Relaxed point defects in Rb2Ga2Se3 (C2/m)

Each is one defect in a periodic cell, named by the atoms that it adds and removes. Nearby atoms may have rearranged, and its site needn't be the most stable one. Unless it was free, the lattice is the bulk crystal's, which may come from another functional.

One Ga vacancy (Ga15Rb16Se24, charge -1), relaxed in r2SCAN+rVV10:
55
Lattice="0 -12.3949 0 5.9648 -6.1975 -9.2654 8.378 -6.1975 9.2846" pbc="T T T"
Rb 5.939 -18.545 -9.1
Rb 5.907 -14.361 -9.069
Se 7.048 -8.497 -6.896
Se 7.472 -12.39 -6.812
Se 6.868 -16.29 -6.467
Ga 8.401 -14.507 -5.819
Ga 8.379 -10.304 -5.846
Ga 4.761 -8.293 -5.845
Rb 8.446 -18.636 -4.591
Ga 4.773 -16.561 -4.636
Rb 4.779 -12.275 -4.633
Ga 8.371 -14.444 -3.41
Ga 8.363 -10.302 -3.384
Ga 4.78 -8.29 -3.437
Se 6.056 -14.819 -2.778
Se 5.613 -6.075 -2.832
Se 2.674 -3.892 -2.794
Se 2.081 -12.392 -2.462
Se 9.348 -12.356 -2.42
Se 2.501 -8.495 -2.367
Se 9.715 -20.892 -2.316
Se 9.731 -16.275 -2.318
Se 6.114 -10.094 -2.332
Rb 7.139 -16.69 -0.184
Rb 3.635 -14.359 -0.193
Rb 3.612 -6.148 -0.177
Rb 7.069 -12.464 -0.101
Rb 7.119 -7.946 -0.079
Rb 0.151 -4.356 -0.111
Rb 10.856 -18.666 0.113
Rb 10.803 -14.149 0.099
Rb 3.445 -10.553 0.099
Rb 10.793 -10.495 0.203
Se 11.814 -16.303 2.342
Se 8.212 -14.691 2.337
Se 8.195 -10.076 2.329
Se 4.66 -8.479 2.335
Se 8.581 -18.552 2.436
Se 4.664 -3.921 2.364
Se 5.031 -12.41 2.476
Se 11.871 -21.02 2.811
Se 12.31 -12.278 2.827
Ga 9.565 -16.498 3.399
Ga 5.985 -14.5 3.414
Ga 5.983 -10.288 3.404
Ga 9.55 -8.248 3.433
Rb 9.489 -12.433 4.605
Rb 5.982 -6.234 4.64
Ga 9.518 -8.311 5.841
Ga 9.551 -16.5 5.862
Ga 5.976 -14.501 5.867
Ga 5.977 -10.29 5.871
Se 6.932 -12.412 6.801
Se 7.301 -16.315 6.913
Se 7.293 -8.479 6.95

One Ga vacancy (Ga15Rb16Se24, charge -3), relaxed in r2SCAN+rVV10:
55
Lattice="0 -12.3949 0 5.9648 -6.1975 -9.2654 8.378 -6.1975 9.2846" pbc="T T T"
Rb 6.025 -18.511 -9.103
Rb 5.878 -14.27 -9.107
Se 7.041 -8.516 -6.879
Se 7.163 -16.25 -6.83
Se 7.47 -12.37 -6.788
Ga 4.713 -8.358 -5.857
Ga 8.46 -14.508 -5.849
Ga 8.382 -10.297 -5.846
Rb 8.316 -18.572 -4.643
Ga 4.779 -16.548 -4.642
Rb 4.771 -12.517 -4.637
Ga 8.376 -14.4 -3.395
Ga 8.392 -10.335 -3.396
Ga 4.835 -8.36 -3.416
Se 5.715 -6.323 -2.555
Se 2.078 -12.372 -2.48
Se 9.7 -20.869 -2.361
Se 9.693 -16.319 -2.376
Se 6.218 -14.606 -2.418
Se 9.45 -12.337 -2.428
Se 6.126 -10.26 -2.393
Se 2.509 -8.516 -2.387
Se 2.391 -3.85 -2.445
Rb 3.665 -14.265 -0.157
Rb 3.523 -6.117 -0.166
Rb 7.115 -16.74 -0.139
Rb 7.175 -8.109 -0.072
Rb 10.718 -18.617 0.032
Rb 7.207 -12.421 -0.017
Rb 10.748 -14.3 0.09
Rb 3.598 -10.497 0.052
Rb 10.816 -10.545 0.154
Se 11.703 -20.802 2.434
Se 8.473 -18.532 2.443
Se 11.799 -16.453 2.402
Se 8.226 -14.669 2.386
Se 8.232 -10.123 2.384
Se 4.772 -8.399 2.369
Se 4.664 -3.888 2.356
Se 5.028 -12.387 2.499
Se 12.216 -12.512 2.574
Ga 9.536 -16.533 3.41
Ga 5.987 -14.478 3.418
Ga 6.013 -10.269 3.414
Ga 9.545 -8.204 3.408
Rb 5.981 -6.136 4.642
Rb 9.614 -12.367 4.658
Ga 9.547 -16.495 5.861
Ga 5.972 -14.48 5.864
Ga 5.951 -10.269 5.867
Ga 9.466 -8.309 5.863
Se 6.933 -12.391 6.785
Se 7.3 -16.283 6.921
Se 7.19 -8.401 6.918
Rb 8.369 -10.497 9.227

One Ga vacancy (Ga15Rb16Se24, charge -2, atomic moments summing to 0.7 μB), relaxed in r2SCAN+rVV10:
55
Lattice="0 -12.3949 0 5.9648 -6.1975 -9.2654 8.378 -6.1975 9.2846" pbc="T T T"
Rb 5.981 -18.535 -9.107
Rb 5.888 -14.315 -9.084
Se 7.045 -8.509 -6.89
Se 7.467 -12.377 -6.796
Se 7.002 -16.261 -6.628
Ga 8.433 -14.502 -5.831
Ga 8.381 -10.301 -5.844
Ga 4.74 -8.323 -5.847
Rb 8.387 -18.604 -4.613
Ga 4.771 -16.56 -4.637
Rb 4.775 -12.381 -4.635
Ga 8.387 -14.423 -3.4
Ga 8.377 -10.318 -3.385
Ga 4.807 -8.321 -3.421
Se 5.656 -6.19 -2.704
Se 6.144 -14.721 -2.612
Se 2.544 -3.864 -2.643
Se 2.081 -12.38 -2.475
Se 9.407 -12.345 -2.422
Se 6.117 -10.174 -2.358
Se 2.505 -8.509 -2.373
Se 9.709 -20.878 -2.338
Se 9.721 -16.296 -2.335
Rb 7.135 -16.712 -0.164
Rb 3.656 -14.315 -0.182
Rb 3.565 -6.14 -0.164
Rb 7.117 -12.458 -0.08
Rb 7.133 -8.012 -0.088
Rb 0.107 -4.334 -0.107
Rb 10.809 -18.656 0.094
Rb 10.789 -14.209 0.104
Rb 3.482 -10.533 0.102
Rb 10.796 -10.517 0.181
Se 8.206 -10.096 2.344
Se 8.516 -18.537 2.434
Se 11.81 -16.372 2.368
Se 8.218 -14.678 2.361
Se 4.714 -8.445 2.35
Se 4.665 -3.909 2.362
Se 5.028 -12.4 2.487
Se 11.781 -20.914 2.631
Se 12.274 -12.387 2.718
Ga 9.551 -16.516 3.4
Ga 5.984 -14.491 3.416
Ga 6 -10.282 3.41
Ga 9.535 -8.222 3.413
Rb 9.544 -12.404 4.627
Rb 5.982 -6.199 4.642
Ga 9.489 -8.303 5.845
Ga 9.55 -16.497 5.859
Ga 5.976 -14.493 5.866
Ga 5.964 -10.283 5.871
Se 6.935 -12.403 6.792
Se 7.3 -16.304 6.915
Se 7.245 -8.445 6.936

One Se vacancy (Ga16Rb16Se23, charge +2), relaxed in r2SCAN+rVV10:
55
Lattice="0 -12.3949 0 5.9648 -6.1975 -9.2654 8.378 -6.1975 9.2846" pbc="T T T"
Se 7.01 -8.413 -6.899
Se 7.44 -12.374 -6.735
Ga 8.389 -10.189 -5.856
Ga 4.776 -8.323 -5.828
Ga 8.686 -14.104 -5.651
Ga 4.269 -16.576 -5.641
Rb 8.388 -18.595 -4.632
Rb 4.757 -12.361 -4.641
Ga 8.351 -10.272 -3.431
Ga 4.751 -8.3 -3.402
Ga 4.8 -16.53 -3.284
Ga 8.344 -14.558 -3.302
Se 9.328 -12.408 -2.579
Se 2.141 -12.403 -2.5
Se 5.77 -6.214 -2.498
Se 9.694 -20.874 -2.394
Se 9.671 -16.364 -2.374
Se 6.081 -14.649 -2.4
Se 6.122 -10.108 -2.402
Se 2.52 -8.48 -2.354
Se 2.493 -3.951 -2.433
Rb 3.724 -10.581 -0.114
Rb 10.76 -18.608 0.014
Rb 7.149 -16.734 0.025
Rb 3.567 -14.291 -0.008
Rb 10.725 -14.273 -0.015
Rb 7.23 -12.392 0.007
Rb 10.727 -10.54 -0.022
Rb 0.043 -8.106 0.037
Rb 7.219 -8.052 -0.006
Rb 3.599 -6.178 -0.015
Rb 0.004 -4.348 -0.002
Se 11.807 -20.899 2.431
Se 11.831 -16.3 2.382
Se 8.24 -14.68 2.374
Se 8.238 -10.119 2.408
Se 4.648 -8.5 2.354
Se 4.656 -3.914 2.389
Se 8.62 -18.567 2.483
Se 5.024 -12.4 2.468
Se 12.212 -12.392 2.468
Ga 9.583 -16.479 3.427
Ga 6.002 -14.492 3.418
Ga 6.003 -10.352 3.435
Ga 9.488 -8.254 3.439
Rb 9.503 -12.489 4.648
Rb 6.081 -6.142 4.654
Ga 9.563 -16.492 5.863
Ga 5.98 -14.49 5.853
Ga 5.977 -10.338 5.863
Ga 9.545 -8.283 5.863
Se 6.931 -12.412 6.809
Se 7.328 -16.292 6.917
Se 7.29 -8.51 6.874
Rb 8.281 -6.29 9.15

One Se vacancy (Ga16Rb16Se23, charge -2), relaxed in r2SCAN+rVV10:
55
Lattice="0 -12.3949 0 5.9648 -6.1975 -9.2654 8.378 -6.1975 9.2846" pbc="T T T"
Se 7.057 -16.281 -6.891
Se 7.482 -12.394 -6.873
Se 7.061 -8.515 -6.886
Ga 8.391 -14.49 -5.873
Ga 8.399 -10.306 -5.874
Ga 4.785 -16.526 -5.587
Ga 4.782 -8.28 -5.602
Rb 4.794 -12.389 -4.668
Rb 8.042 -18.596 -4.556
Ga 8.381 -14.414 -3.419
Ga 8.389 -10.383 -3.419
Ga 4.986 -16.791 -2.997
Ga 5.008 -7.998 -3.03
Se 2.082 -12.395 -2.548
Se 9.483 -12.401 -2.478
Se 9.655 -20.843 -2.408
Se 9.646 -16.352 -2.416
Se 6.197 -14.467 -2.387
Se 6.202 -10.317 -2.394
Se 2.459 -8.519 -2.422
Se 2.445 -3.868 -2.413
Rb 3.675 -6.21 -0.213
Rb 7.133 -16.703 -0.097
Rb 3.617 -14.257 -0.078
Rb 3.621 -10.533 -0.083
Rb 7.127 -8.081 -0.104
Rb 10.811 -18.603 0.033
Rb 14.32 -16.704 -0.003
Rb 0.041 -12.402 0.042
Rb 7.237 -12.393 0.022
Rb 10.746 -14.295 0.054
Rb 10.763 -10.499 0.056
Se 4.682 -8.47 2.335
Se 4.688 -3.926 2.328
Se 8.558 -18.59 2.396
Se 11.794 -16.319 2.437
Se 8.218 -14.658 2.375
Se 8.216 -10.123 2.364
Se 11.797 -20.873 2.461
Se 4.938 -12.394 2.518
Se 12.241 -12.399 2.5
Ga 9.543 -16.523 3.402
Ga 5.966 -14.485 3.391
Ga 5.966 -10.305 3.391
Ga 9.538 -8.266 3.409
Rb 9.633 -12.388 4.638
Rb 6.012 -6.194 4.572
Ga 9.497 -16.481 5.846
Ga 5.938 -14.488 5.834
Ga 5.932 -10.3 5.833
Ga 9.478 -8.306 5.855
Se 6.933 -12.394 6.734
Se 7.225 -16.331 6.879
Se 7.203 -8.449 6.885
Rb 8.362 -14.279 9.266

One Se vacancy (Ga16Rb16Se23, charge +1, atomic moments summing to 0.4 μB), relaxed in r2SCAN+rVV10:
55
Lattice="0 -12.3949 0 5.9648 -6.1975 -9.2654 8.378 -6.1975 9.2846" pbc="T T T"
Rb 6.004 -14.362 -9.158
Se 7.027 -8.435 -6.883
Se 7.415 -12.38 -6.745
Ga 4.723 -16.492 -5.835
Ga 8.47 -14.33 -5.753
Ga 8.39 -10.234 -5.849
Ga 4.771 -8.293 -5.843
Rb 8.319 -18.507 -4.667
Rb 4.762 -12.397 -4.638
Ga 4.792 -16.518 -3.386
Ga 8.355 -10.286 -3.423
Ga 4.752 -8.291 -3.411
Ga 8.326 -14.545 -3.326
Se 2.133 -12.397 -2.499
Se 9.309 -12.412 -2.539
Se 5.742 -6.205 -2.489
Se 9.676 -20.847 -2.406
Se 9.681 -16.348 -2.368
Se 6.08 -14.67 -2.369
Se 6.113 -10.113 -2.404
Se 2.512 -8.473 -2.357
Se 2.517 -3.93 -2.416
Rb 3.69 -10.573 -0.089
Rb 10.759 -18.604 0.027
Rb 7.162 -16.733 0.027
Rb 3.572 -14.281 -0.004
Rb 10.739 -14.263 0.008
Rb 7.203 -12.398 0.016
Rb 10.724 -10.526 -0.007
Rb 7.194 -8.05 -0.004
Rb 3.588 -6.176 0
Rb 0.003 -4.345 0.001
Se 11.807 -20.88 2.415
Se 11.827 -16.306 2.399
Se 8.248 -14.665 2.396
Se 8.223 -10.114 2.401
Se 4.614 -8.516 2.375
Se 4.663 -3.915 2.392
Se 8.605 -18.576 2.505
Se 5.015 -12.404 2.489
Se 12.219 -12.378 2.493
Ga 9.576 -16.486 3.434
Ga 6.001 -14.49 3.428
Ga 5.989 -10.339 3.436
Ga 9.53 -8.277 3.434
Rb 9.57 -12.415 4.645
Rb 6.007 -6.181 4.644
Ga 9.556 -16.487 5.869
Ga 5.978 -14.485 5.862
Ga 5.982 -10.333 5.87
Ga 9.552 -8.295 5.863
Se 6.949 -12.415 6.811
Se 7.312 -16.303 6.914
Se 7.293 -8.495 6.884
Rb 8.306 -6.262 9.201

One Se vacancy (Ga16Rb16Se23, charge -1, atomic moments summing to 0.6 μB), relaxed in r2SCAN+rVV10:
55
Lattice="0 -12.3949 0 5.9648 -6.1975 -9.2654 8.378 -6.1975 9.2846" pbc="T T T"
Se 7.043 -16.293 -6.879
Se 7.471 -12.394 -6.853
Se 7.045 -8.501 -6.878
Ga 8.385 -14.485 -5.861
Ga 8.389 -10.308 -5.862
Ga 4.792 -16.533 -5.695
Ga 4.79 -8.266 -5.702
Rb 8.104 -18.597 -4.554
Rb 4.815 -12.392 -4.642
Ga 8.362 -14.454 -3.41
Ga 8.367 -10.343 -3.413
Ga 4.901 -16.803 -3.184
Ga 4.907 -7.987 -3.196
Se 2.116 -12.395 -2.535
Se 9.392 -12.399 -2.47
Se 9.666 -20.851 -2.395
Se 9.664 -16.343 -2.401
Se 6.142 -14.618 -2.396
Se 6.145 -10.169 -2.403
Se 2.496 -8.483 -2.406
Se 2.49 -3.907 -2.411
Rb 3.693 -6.203 -0.164
Rb 3.596 -14.258 -0.051
Rb 3.598 -10.534 -0.052
Rb 7.149 -8.059 -0.054
Rb 10.819 -18.599 0.045
Rb 7.153 -16.727 -0.049
Rb 10.753 -14.284 0.038
Rb 0.024 -12.398 0.014
Rb 7.162 -12.394 -0.004
Rb 10.762 -10.507 0.041
Se 4.674 -3.922 2.347
Se 11.822 -16.309 2.447
Se 8.224 -14.661 2.374
Se 8.223 -10.126 2.367
Se 4.671 -8.473 2.352
Se 11.825 -20.88 2.463
Se 8.594 -18.59 2.455
Se 4.949 -12.394 2.528
Se 12.223 -12.396 2.495
Ga 9.561 -16.499 3.42
Ga 5.971 -14.484 3.403
Ga 5.972 -10.305 3.403
Ga 9.557 -8.29 3.42
Rb 9.601 -12.393 4.636
Rb 5.99 -6.195 4.608
Ga 5.954 -14.486 5.844
Ga 5.954 -10.305 5.843
Ga 9.529 -16.481 5.86
Ga 9.519 -8.305 5.859
Se 6.938 -12.397 6.752
Se 7.261 -16.321 6.886
Se 7.253 -8.465 6.889
Rb 8.376 -14.268 9.269
Rb 8.379 -10.521 9.263

One interstitial Rb atom (Ga16Rb17Se24, charge +1), loosely relaxed in r2SCAN+rVV10:
57
Lattice="0 -12.3949 0 5.9648 -6.1975 -9.2654 8.378 -6.1975 9.2846" pbc="T T T"
Se 7.422 -12.395 -6.66
Se 7.069 -16.056 -6.643
Se 7.065 -8.742 -6.648
Ga 4.812 -16.447 -5.778
Ga 4.812 -8.341 -5.78
Ga 8.508 -14.342 -5.716
Ga 8.508 -10.45 -5.715
Rb 8.372 -18.599 -4.515
Rb 4.707 -12.394 -4.534
Ga 4.798 -16.514 -3.366
Ga 4.795 -8.273 -3.367
Ga 8.539 -14.453 -3.308
Ga 8.541 -10.334 -3.307
Se 6.222 -14.675 -2.421
Se 6.221 -10.111 -2.426
Se 2.516 -8.44 -2.397
Se 5.736 -6.198 -2.415
Se 2.519 -3.951 -2.402
Se 9.733 -20.821 -2.307
Se 9.733 -16.363 -2.317
Se 1.963 -12.395 -2.334
Se 9.522 -12.395 -2.284
Rb 13.278 -12.395 -0.82
Rb 3.853 -14.43 -0.183
Rb 3.852 -10.353 -0.18
Rb 10.883 -18.591 0.029
Rb 7.22 -16.75 0.021
Rb 7.211 -12.394 0.022
Rb 0.025 -8.075 0.014
Rb 7.216 -8.038 0.022
Rb 3.523 -6.196 0.027
Rb 0.022 -4.323 0.008
Rb 10.643 -14.375 0.185
Rb 10.648 -10.419 0.186
Rb 1.546 -12.397 1.055
Se 4.894 -12.389 2.34
Se 12.526 -12.393 2.394
Se 8.209 -10.121 2.444
Se 4.691 -8.419 2.362
Se 4.687 -3.967 2.357
Se 11.863 -20.847 2.454
Se 8.653 -18.59 2.478
Se 11.859 -16.335 2.455
Se 8.207 -14.666 2.451
Ga 9.591 -16.514 3.428
Ga 5.89 -14.458 3.35
Ga 5.895 -10.322 3.35
Ga 9.593 -8.274 3.425
Rb 9.735 -12.394 4.553
Rb 6.012 -6.192 4.593
Ga 9.578 -16.453 5.848
Ga 5.91 -14.337 5.76
Ga 5.914 -10.452 5.759
Ga 9.579 -8.332 5.846
Se 7.298 -16.089 6.701
Se 7.016 -12.396 6.704
Se 7.298 -8.696 6.699

One interstitial Ga atom (Ga17Rb16Se24, charge +3), relaxed in r2SCAN+rVV10:
57
Lattice="0 -12.3949 0 5.9648 -6.1975 -9.2654 8.378 -6.1975 9.2846" pbc="T T T"
Se 7.161 -16.523 -6.792
Se 7.155 -8.268 -6.799
Se 7.387 -12.39 -6.72
Ga 4.653 -16.583 -5.818
Ga 8.54 -14.39 -5.811
Ga 8.542 -10.391 -5.811
Ga 4.655 -8.207 -5.818
Rb 4.712 -12.391 -4.656
Rb 8.463 -18.608 -3.988
Ga 4.779 -16.522 -3.401
Ga 8.385 -14.501 -3.384
Ga 8.388 -10.291 -3.384
Ga 4.78 -8.267 -3.4
Se 6.136 -14.693 -2.474
Se 2.113 -12.393 -2.495
Se 9.313 -12.398 -2.533
Se 6.14 -10.098 -2.474
Se 2.496 -8.432 -2.511
Se 2.494 -3.958 -2.515
Se 5.657 -6.197 -2.425
Se 9.765 -20.982 -2.275
Se 9.758 -16.216 -2.29
Rb 3.722 -14.386 -0.256
Rb 14.087 -12.403 -0.218
Rb 3.723 -10.383 -0.247
Rb 3.451 -6.192 -0.061
Rb 7.208 -16.746 -0.02
Rb 10.707 -14.21 0.046
Rb 7.082 -12.397 -0.012
Rb 0.056 -8.137 -0.011
Rb 7.21 -8.045 -0.019
Rb 0.056 -4.265 -0.018
Rb 10.873 -18.594 0.052
Rb 10.71 -10.586 0.056
Ga 2.348 -12.396 2.204
Se 4.689 -8.376 2.302
Se 4.683 -4 2.289
Se 11.874 -20.923 2.381
Se 8.656 -18.589 2.437
Se 11.874 -16.259 2.373
Se 8.165 -14.656 2.374
Se 8.167 -10.132 2.376
Se 4.733 -12.387 2.525
Se 12.141 -12.395 2.469
Ga 9.577 -16.499 3.386
Ga 5.951 -14.661 3.431
Ga 5.95 -10.124 3.429
Ga 9.573 -8.284 3.384
Rb 9.498 -12.395 4.582
Rb 6.059 -6.188 4.632
Ga 9.571 -16.498 5.812
Ga 9.572 -8.285 5.812
Ga 5.963 -14.47 5.865
Ga 5.963 -10.321 5.863
Se 6.929 -12.396 6.736
Se 7.319 -16.271 6.813
Se 7.317 -8.517 6.808

One interstitial Ga atom (Ga17Rb16Se24, charge -1), loosely relaxed in r2SCAN+rVV10:
57
Lattice="0 -12.3949 0 5.9648 -6.1975 -9.2654 8.378 -6.1975 9.2846" pbc="T T T"
Se 6.98 -16.477 -6.897
Se 7.033 -12.769 -6.774
Se 6.695 -8.347 -6.848
Ga 8.085 -10.553 -6.371
Ga 4.737 -16.514 -5.827
Ga 8.261 -14.653 -5.839
Ga 4.568 -8.156 -5.816
Rb 8.273 -18.485 -4.546
Rb 4.675 -12.365 -4.517
Ga 8.262 -10.359 -3.634
Ga 4.772 -16.481 -3.378
Ga 8.35 -14.519 -3.407
Ga 4.655 -8.25 -3.376
Se 9.292 -12.436 -2.531
Se 9.723 -20.874 -2.36
Se 9.786 -16.31 -2.394
Se 2.116 -12.394 -2.38
Se 6.054 -10.046 -2.381
Se 5.646 -6.171 -2.39
Se 6.109 -14.674 -2.341
Se 2.437 -8.459 -2.262
Se 2.556 -3.861 -2.305
Rb 7.523 -16.651 -0.085
Rb 10.929 -14.241 -0.053
Rb 14.232 -20.62 -0.044
Rb 7.198 -12.354 -0.02
Rb 14.199 -12.394 0.026
Rb 3.597 -10.585 0.036
Rb 10.685 -10.523 -0.01
Rb 7.145 -8.002 0.029
Rb 0.034 -4.392 0.038
Rb 10.785 -18.61 0.057
Rb 3.594 -6.101 0.236
Rb 3.583 -14.386 0.255
Se 11.849 -20.85 2.423
Se 5.519 -16.4 2.357
Se 11.853 -16.33 2.434
Se 8.675 -14.455 2.428
Se 8.267 -10.046 2.413
Se 4.588 -8.516 2.424
Se 5.157 -12.386 2.541
Se 11.965 -12.278 2.537
Se 8.629 -18.575 2.559
Ga 6.455 -14.429 3.396
Ga 6.031 -10.277 3.423
Ga 9.656 -16.489 3.465
Ga 9.625 -8.247 3.458
Ga 3.715 -15.074 3.677
Rb 5.989 -6.365 4.67
Rb 9.574 -12.252 4.803
Ga 6.001 -14.46 5.831
Ga 6.046 -10.31 5.85
Ga 9.554 -16.495 5.911
Ga 9.618 -8.269 5.898
Se 7.247 -16.394 6.812
Se 6.956 -12.384 6.84
Se 7.384 -8.525 6.92

One interstitial Ga atom (Ga17Rb16Se24, charge -3), relaxed in r2SCAN+rVV10:
57
Lattice="0 -12.3949 0 5.9648 -6.1975 -9.2654 8.378 -6.1975 9.2846" pbc="T T T"
Se 6.676 -8.147 -7.437
Se 7.01 -16.324 -6.851
Se 7.379 -12.421 -6.827
Ga 4.811 -8.236 -5.893
Ga 4.771 -16.497 -5.822
Ga 8.266 -14.428 -5.801
Ga 7.197 -10.028 -5.534
Rb 8.306 -18.613 -4.646
Rb 4.89 -12.465 -4.5
Ga 4.815 -16.526 -3.39
Ga 4.846 -8.382 -3.416
Ga 8.391 -14.504 -3.34
Ga 8.608 -10.321 -3.183
Se 9.767 -16.362 -2.467
Se 2.107 -12.35 -2.505
Se 5.728 -6.223 -2.465
Se 2.529 -8.478 -2.388
Se 2.556 -3.939 -2.387
Se 6.126 -14.741 -2.279
Se 9.437 -12.615 -2.211
Se 6.058 -10.135 -2.199
Se 9.469 -20.711 -1.816
Rb 14.085 -24.487 -0.169
Rb 7.474 -16.846 -0.135
Rb 11.284 -14.401 -0.047
Rb 10.813 -18.497 0.14
Rb 3.575 -14.312 0.144
Rb 7.17 -12.421 0.057
Rb 3.52 -10.571 0.07
Rb 10.687 -10.568 0.116
Rb 3.662 -6.105 0.107
Rb 6.962 -8.011 0.212
Se 8.816 -14.673 1.956
Se 5.27 -16.335 2.238
Se 11.908 -20.83 2.398
Se 8.263 -10.087 2.446
Se 12.017 -16.462 2.539
Se 5.07 -12.41 2.519
Se 4.565 -8.47 2.455
Se 8.625 -18.59 2.611
Se 12.034 -12.311 2.635
Ga 9.705 -16.453 3.363
Ga 6.672 -14.484 3.394
Ga 5.948 -10.325 3.381
Ga 9.662 -8.277 3.421
Ga 3.714 -2.975 3.925
Rb 9.41 -12.498 4.673
Rb 5.847 -6.175 4.66
Ga 5.514 -14.583 5.708
Ga 9.474 -16.421 5.812
Ga 6.04 -10.372 5.785
Ga 9.661 -8.288 5.838
Se 6.782 -12.48 6.736
Se 7.398 -8.494 6.743
Se 7.2 -16.25 6.782
Rb 8.402 -10.63 9.143
Rb 8.365 -14.283 9.212

One interstitial Ga atom (Ga17Rb16Se24, charge +2, atomic moments summing to 0.7 μB), loosely relaxed in r2SCAN+rVV10:
57
Lattice="0 -12.3949 0 5.9648 -6.1975 -9.2654 8.378 -6.1975 9.2846" pbc="T T T"
Se 7.113 -16.408 -6.728
Se 7.396 -12.393 -6.718
Se 7.109 -8.385 -6.74
Ga 4.71 -16.554 -5.822
Ga 8.497 -14.423 -5.813
Ga 8.496 -10.362 -5.813
Ga 4.711 -8.238 -5.822
Rb 4.733 -12.391 -4.646
Rb 8.422 -18.605 -4.159
Ga 4.765 -16.52 -3.4
Ga 8.415 -14.492 -3.384
Ga 8.416 -10.301 -3.383
Ga 4.764 -8.27 -3.401
Se 6.151 -14.695 -2.467
Se 2.122 -12.394 -2.512
Se 9.325 -12.398 -2.471
Se 6.153 -10.095 -2.467
Se 2.482 -8.425 -2.485
Se 2.481 -3.966 -2.491
Se 5.668 -6.198 -2.431
Se 9.744 -20.93 -2.292
Se 9.742 -16.263 -2.304
Rb 3.754 -14.401 -0.263
Rb 3.757 -10.374 -0.255
Rb 14.084 -12.395 -0.245
Rb 7.197 -16.747 -0.01
Rb 7.089 -12.396 0.008
Rb 0.045 -8.133 0.011
Rb 7.199 -8.044 -0.01
Rb 3.486 -6.193 -0.027
Rb 0.045 -4.269 0.006
Rb 10.848 -18.592 0.05
Rb 10.721 -14.229 0.054
Rb 10.722 -10.564 0.06
Ga 2.309 -12.395 1.868
Se 4.68 -8.424 2.327
Se 4.674 -3.957 2.317
Se 11.856 -20.908 2.4
Se 11.857 -16.274 2.393
Se 8.174 -14.658 2.382
Se 8.177 -10.13 2.383
Se 8.635 -18.589 2.46
Se 4.826 -12.388 2.544
Se 12.2 -12.395 2.473
Ga 9.567 -16.492 3.395
Ga 5.94 -14.574 3.43
Ga 5.942 -10.211 3.429
Ga 9.564 -8.29 3.391
Rb 9.531 -12.396 4.575
Rb 6.009 -6.189 4.624
Ga 9.563 -16.494 5.822
Ga 9.562 -8.29 5.821
Ga 5.966 -14.457 5.867
Ga 5.969 -10.33 5.866
Se 7.306 -16.275 6.82
Se 6.957 -12.395 6.759
Se 7.306 -8.51 6.821

One interstitial Ga atom (Ga17Rb16Se24, charge -2, atomic moments summing to 0.6 μB), loosely relaxed in r2SCAN+rVV10:
57
Lattice="0 -12.3949 0 5.9648 -6.1975 -9.2654 8.378 -6.1975 9.2846" pbc="T T T"
Se 6.969 -8.261 -7.09
Se 7.01 -16.407 -6.877
Se 7.346 -12.523 -6.878
Ga 8.261 -14.514 -5.853
Ga 4.843 -8.237 -5.851
Ga 4.781 -16.52 -5.84
Ga 6.912 -10.325 -5.433
Rb 8.395 -18.551 -4.583
Rb 4.719 -12.57 -4.541
Ga 4.804 -16.521 -3.408
Ga 8.364 -14.485 -3.412
Ga 4.798 -8.338 -3.387
Ga 8.364 -10.178 -3.211
Se 2.115 -12.36 -2.475
Se 9.332 -12.435 -2.455
Se 5.741 -6.203 -2.482
Se 9.77 -16.28 -2.43
Se 2.508 -8.449 -2.38
Se 2.554 -3.927 -2.392
Se 6.132 -14.722 -2.32
Se 6.017 -10.091 -2.151
Se 9.488 -20.755 -1.882
Rb 7.446 -16.801 -0.118
Rb 11.096 -14.282 -0.12
Rb 14.205 -12.3 -0.051
Rb 0.063 -4.395 -0.072
Rb 7.217 -12.395 0.01
Rb 10.824 -18.514 0.11
Rb 3.642 -14.281 0.07
Rb 10.708 -10.601 0.069
Rb 3.505 -10.546 0.072
Rb 3.657 -6.1 0.087
Rb 6.988 -7.954 0.221
Se 8.74 -14.633 2.054
Se 5.187 -16.306 2.234
Se 11.877 -20.885 2.369
Se 12.013 -16.377 2.449
Se 8.272 -10.072 2.419
Se 4.578 -8.48 2.447
Se 5.123 -12.387 2.49
Se 8.674 -18.563 2.586
Se 12.096 -12.366 2.598
Ga 6.583 -14.428 3.345
Ga 9.736 -16.442 3.382
Ga 5.984 -10.3 3.383
Ga 9.652 -8.274 3.418
Ga 3.788 -2.952 4.057
Rb 5.947 -6.215 4.624
Rb 9.457 -12.43 4.67
Ga 5.688 -14.592 5.712
Ga 9.515 -16.444 5.833
Ga 6.03 -10.349 5.798
Ga 9.649 -8.281 5.842
Se 6.804 -12.471 6.735
Se 7.25 -16.328 6.815
Se 7.403 -8.515 6.805
Rb 8.34 -14.319 9.212
